Relaxed surfaces of WO3F9KTiCs4 (Pm)

Miller indices refer to the conventional cell with roughly a = 6.4 Å, b = 6.4 Å, c = 9.3 Å, beta = 89.9°. A slab's termination, or an adsorbate's site, needn't be the most stable one. Unless it was free, the lattice is the bulk crystal's, which may come from another functional.

A (110) slab (12 Cs, 27 F, 3 K, 9 O, 3 Ti and 3 W atoms), relaxed in r2SCAN with the first 23 atoms held:
57
Lattice="9.0401 0 0 0.0077 9.2568 0 0 0 30.0057" pbc="T T F"
Cs 2.256 2.261 12.706
Cs 2.264 6.963 12.71
Cs 6.844 2.255 12.773
Cs 6.85 6.967 12.776
F 0.04 4.654 13.036
O 4.602 0.002 13.141
W 4.427 0 14.869
F 4.59 1.948 15.03
O 0.06 2.809 15.02
Ti 0.049 4.495 15.008
K 4.556 4.634 14.994
F 2.007 4.699 15.002
F 7.118 4.655 15.006
F 0.013 6.537 14.97
F 4.604 7.317 15.04
O 2.699 0.003 15.052
F 6.427 0.012 15.08
F 4.645 0.013 16.869
F 0.051 4.701 16.966
Cs 6.795 2.265 17.226
Cs 6.803 6.967 17.23
Cs 2.342 2.259 17.293
Cs 2.348 6.971 17.296
Cs 6.524 6.48 8.249
O 0.953 9.221 8.418
F 4.581 4.524 8.72
O 7.396 9.199 9.236
Cs 4.237 0.25 9.586
W 9.029 9.236 9.849
F 0.027 7.294 10.134
F 0.07 1.891 10.167
K 0.144 4.552 10.449
F 4.721 6.641 10.432
Ti 4.584 4.486 10.607
F 6.573 4.697 10.58
F 2.663 4.725 10.74
O 4.589 2.815 10.884
F 1.728 9.211 10.946
F 8.398 9.233 11.781
F 4.647 4.941 12.524
F 4.678 4.861 17.483
O 8.15 0.007 18.512
F 1.688 9.208 19.018
O 4.603 2.791 19.195
F 2.69 4.724 19.253
Ti 4.605 4.469 19.425
F 6.591 4.673 19.449
F 4.76 6.633 19.544
K 0.175 4.542 19.577
F 0.056 7.277 20.039
F 0.18 1.892 20.087
W 8.935 9.236 20.075
Cs 4.194 0.201 20.459
O 7.569 9.207 21.151
F 4.574 4.558 21.305
F 1.266 9.147 21.49
Cs 6.565 6.451 21.799

A (110) slab (12 Cs, 27 F, 3 K, 9 O, 3 Ti and 3 W atoms), relaxed in r2SCAN with the first 19 atoms held:
57
Lattice="9.0401 0 0 0.0077 9.2568 0 0 0 28.1505" pbc="T T F"
F 4.608 0.006 12.71
F 0.014 4.694 12.807
Cs 2.305 2.251 13.134
Cs 6.758 2.258 13.067
Cs 2.311 6.963 13.137
Cs 6.766 6.959 13.071
F 4.541 4.65 13.397
O 0.071 9.255 13.502
W 8.936 9.253 15.23
F 4.515 6.533 15.331
F 1.889 0.008 15.441
O 7.201 0 15.413
F 0.051 1.944 15.391
O 4.561 2.805 15.381
Ti 4.551 4.491 15.369
K 0.017 4.63 15.355
F 2.579 4.651 15.367
F 6.509 4.696 15.363
F 0.066 7.313 15.401
F 0.011 0.026 7.995
F 4.497 5.47 8.415
Cs 1.987 6.948 8.638
Cs 1.875 2.015 8.661
Cs 7.15 1.96 8.749
Cs 7.002 6.966 8.679
F 0.011 4.548 8.916
O 4.57 0.024 8.965
K 4.525 4.638 10.717
W 4.402 9.241 10.701
F 9.029 6.49 10.814
F 4.574 1.925 10.866
O 0.033 2.739 10.918
Ti 0.016 4.437 10.872
F 1.959 4.641 10.861
F 7.103 4.599 10.861
F 4.58 7.329 10.901
F 6.411 9.245 10.91
O 2.673 9.252 10.876
F 0.112 0.004 17.221
F 4.559 4.696 17.316
Cs 6.662 7.003 17.546
Cs 2.45 2.188 17.592
Cs 6.603 2.236 17.61
Cs 2.454 7.126 17.588
F 0.016 3.699 17.799
O 4.995 9.186 18.703
F 1.985 4.736 19.149
F 7.112 4.699 19.229
F 0.016 6.565 19.386
Ti 0.036 4.684 19.49
O 2.557 0.059 20.044
K 4.508 4.659 20.147
W 4.249 0.015 20.279
F 4.492 1.934 20.312
F 4.398 7.365 20.493
O 0.078 3.882 20.904
F 5.032 0.085 21.98

A (001) slab (16 Cs, 36 F, 4 K, 12 O, 4 Ti and 4 W atoms), relaxed in r2SCAN with the first 38 atoms held:
76
Lattice="9.0401 0 0 0.0371 9.0401 0 0 0 33.0559" pbc="T T F"
F 0.051 0.051 12.858
F 4.59 4.571 12.858
Cs 2.256 2.247 13.173
Cs 6.844 2.314 13.166
Cs 2.342 6.834 13.166
Cs 6.795 6.767 13.173
O 4.561 0.041 13.718
O 0.06 4.561 13.718
Ti 4.551 0.031 15.405
Ti 0.049 4.551 15.405
K 0.017 0.017 15.544
K 4.556 4.537 15.544
F 2.579 0.029 15.565
F 6.509 0.025 15.609
F 4.553 1.989 15.609
F 0.04 2.579 15.565
F 2.007 4.545 15.609
F 7.118 4.549 15.565
F 0.051 6.509 15.609
F 4.578 7.099 15.565
F 9.053 4.515 17.447
F 4.552 9.035 17.447
Cs 2.264 2.255 17.875
Cs 6.85 2.32 17.878
Cs 2.348 6.84 17.878
Cs 6.803 6.775 17.875
F 0.066 0.065 18.226
F 4.604 4.585 18.226
F 1.896 0.106 20.178
O 7.208 0.078 20.17
F 0.114 1.896 20.178
O 4.609 2.688 20.17
W 4.434 4.416 20.167
O 2.707 4.598 20.17
F 6.435 4.626 20.178
F 4.653 6.416 20.178
O 0.108 7.208 20.17
W 8.973 8.936 20.167
F 3.969 0.832 7.775
F 8.489 3.702 7.756
Cs 6.447 1.885 8.516
Cs 1.896 2.618 8.589
Cs 7.588 5.966 8.778
Cs 3.141 7.616 8.886
F 0.127 0.062 8.988
F 4.773 4.637 8.999
O 2.768 4.764 10.831
O 4.503 2.693 10.896
W 4.472 4.428 10.895
O 0.288 7.215 10.913
W 8.992 8.926 10.898
O 7.256 8.952 10.873
F 1.913 0.246 10.964
F 9.035 1.886 10.954
F 6.491 4.475 11.029
F 4.865 6.419 10.951
F 0.058 0.057 22.112
F 4.596 4.577 22.112
Cs 2.264 2.254 22.398
Cs 6.845 2.316 22.394
Cs 2.344 6.836 22.394
Cs 6.802 6.774 22.397
O 4.562 0.041 22.684
O 0.061 4.561 22.685
Ti 4.566 0.045 24.339
Ti 0.064 4.565 24.339
F 2.68 0.046 24.72
F 6.451 0.041 24.715
F 4.57 1.93 24.714
F 0.058 2.679 24.72
F 1.949 4.562 24.715
F 7.218 4.567 24.719
F 0.068 6.45 24.715
F 4.597 7.199 24.72
K 0.039 0.039 25.064
K 4.577 4.558 25.064

A (10-1) slab (16 Cs, 36 F, 4 K, 12 O, 4 Ti and 4 W atoms), relaxed in r2SCAN with the first 34 atoms held:
76
Lattice="11.2631 0 0 0 12.7584 0 0 0 26.9089" pbc="T T F"
F 4.767 1.804 11.938
O 7.1 3.19 11.89
F 4.767 4.576 11.938
F 4.767 8.183 11.938
O 7.1 9.569 11.89
F 4.767 10.955 11.938
F 1.551 0 11.982
F 10.454 1.263 11.96
F 10.454 5.116 11.96
F 1.551 6.379 11.982
F 10.454 7.642 11.96
F 10.454 11.496 11.96
Cs 7.592 0 12.137
Cs 7.592 6.379 12.137
Cs 1.841 3.19 12.175
Cs 1.841 9.569 12.175
K 3.795 0 13.454
K 3.795 6.379 13.454
Cs 0.073 0 14.733
Cs 0.073 6.379 14.733
F 2.738 1.799 14.941
Cs 5.719 3.19 14.852
F 2.738 4.58 14.941
F 2.738 8.178 14.941
Cs 5.719 9.569 14.852
F 2.738 10.959 14.941
F 5.975 0 15.024
O 8.328 1.348 15.042
F 0.424 3.19 14.976
O 8.328 5.031 15.042
F 5.975 6.379 15.024
O 8.328 7.727 15.042
F 0.424 9.569 14.976
O 8.328 11.41 15.042
K 7.448 0 8.332
Cs 3.993 6.379 9.425
Cs 3.77 0 9.596
F 9.614 0 9.748
F 6.415 1.736 9.704
F 6.364 4.53 9.698
F 6.364 8.228 9.698
F 6.415 11.022 9.704
O 0.726 1.352 9.775
F 4.019 3.107 9.792
O 0.765 5.02 9.778
F 9.66 6.379 9.78
O 0.765 7.739 9.778
F 4.019 9.652 9.792
O 0.726 11.406 9.775
Cs 9.28 3.297 9.976
Cs 9.28 9.461 9.976
W 0.12 6.379 10.64
W 0.097 0 10.658
Ti 5.715 3.198 10.903
Ti 5.715 9.56 10.903
W 7.696 0 15.964
W 7.707 6.379 15.958
Ti 2.118 3.181 16.203
Ti 2.118 9.577 16.203
Cs 9.677 3.065 17.019
Cs 9.677 9.693 17.019
O 3.527 3.235 17.121
O 3.527 9.523 17.121
F 6.743 1.279 17.174
F 1.165 1.834 17.164
F 1.132 4.624 17.19
F 6.795 5.112 17.208
F 6.795 7.647 17.208
F 1.132 8.134 17.19
F 1.165 10.924 17.164
F 6.743 11.479 17.174
F 9.107 0 17.262
F 9.183 6.379 17.253
Cs 3.972 6.379 17.384
Cs 3.769 0 17.491
K 0.147 6.379 18.571

A (101) slab (16 Cs, 36 F, 4 K, 12 O, 4 Ti and 4 W atoms), relaxed in r2SCAN with the first 34 atoms held:
76
Lattice="11.2507 0 0 0 12.7584 0 0 0 26.9204" pbc="T T F"
F 0.41 3.19 11.881
F 0.41 9.569 11.881
F 6.051 0 11.973
F 8.403 1.263 11.971
F 2.737 1.804 12.016
F 2.737 4.576 12.016
F 8.403 5.116 11.971
F 6.051 6.379 11.973
F 8.403 7.642 11.971
F 2.737 8.183 12.016
F 2.737 10.955 12.016
F 8.403 11.496 11.971
Cs 0.058 0 12.124
Cs 0.058 6.379 12.124
Cs 5.8 3.19 12.152
Cs 5.8 9.569 12.152
K 3.814 0 13.46
K 3.814 6.379 13.46
Cs 7.561 0 14.712
Cs 7.561 6.379 14.712
Cs 1.928 3.19 14.838
Cs 1.928 9.569 14.838
F 1.646 0 15.041
O 10.539 1.348 15.047
F 4.833 1.799 14.973
F 4.833 4.58 14.973
O 10.539 5.031 15.047
F 1.646 6.379 15.041
O 10.539 7.727 15.047
F 4.833 8.178 14.973
F 4.833 10.959 14.973
O 10.539 11.41 15.047
O 7.156 3.19 15.086
O 7.156 9.569 15.086
K 0.167 0 8.342
Cs 3.641 6.379 9.403
Cs 3.872 0 9.593
F 1.195 1.738 9.72
F 1.214 4.543 9.743
F 1.214 8.215 9.743
F 1.195 11.02 9.72
F 9.266 0 9.758
O 6.888 1.351 9.774
O 3.569 3.145 9.846
O 6.851 5.02 9.776
F 9.22 6.379 9.791
O 6.851 7.738 9.776
O 3.569 9.614 9.846
O 6.888 11.407 9.774
Cs 9.633 3.304 9.994
Cs 9.633 9.454 9.994
W 7.494 6.379 10.64
W 7.518 0 10.659
Ti 2.145 3.198 10.74
Ti 2.145 9.56 10.74
W 11.172 0 15.968
Ti 5.75 3.181 16.045
W 11.161 6.379 15.962
Ti 5.75 9.577 16.045
Cs 9.286 3.065 17.113
F 4.004 3.268 17.086
F 4.004 9.49 17.086
Cs 9.286 9.693 17.113
F 0.853 1.282 17.191
F 0.803 5.11 17.225
F 0.803 7.649 17.225
F 0.853 11.477 17.191
F 9.749 0 17.259
F 6.355 1.852 17.263
F 6.409 4.634 17.257
F 9.674 6.379 17.251
F 6.409 8.125 17.257
F 6.355 10.907 17.263
Cs 3.685 6.379 17.362
Cs 3.881 0 17.478
K 7.456 6.379 18.593
